Relaxed crystal structures

WRh (Pmma), relaxed in r2SCAN:
{"group": "Pmma", "cell": {"a": 4.428, "b": 2.743, "c": 4.813}, "sites": [["W", "2e", 0.25, 0, 0.1727], ["Rh", "2f", 0.25, 0.5, 0.6745]]}

WAl (P4/nmm), relaxed in r2SCAN:
{"group": "P4/nmm", "origin": 2, "cell": {"a": 3.312, "c": 16.706}, "sites": [["W", "2c", 0.25, 0.25, 0.0396], ["W", "2c", 0.25, 0.25, 0.215], ["W", "2c", 0.25, 0.25, 0.3709], ["Al", "2c", 0.25, 0.25, 0.5439], ["Al", "2c", 0.25, 0.25, 0.7065], ["Al", "2c", 0.25, 0.25, 0.87]]}

WAl (Pm-3m), relaxed in r2SCAN:
{"group": "Pm-3m", "cell": {"a": 3.115}, "sites": [["W", "1a", 0, 0, 0], ["Al", "1b", 0.5, 0.5, 0.5]]}
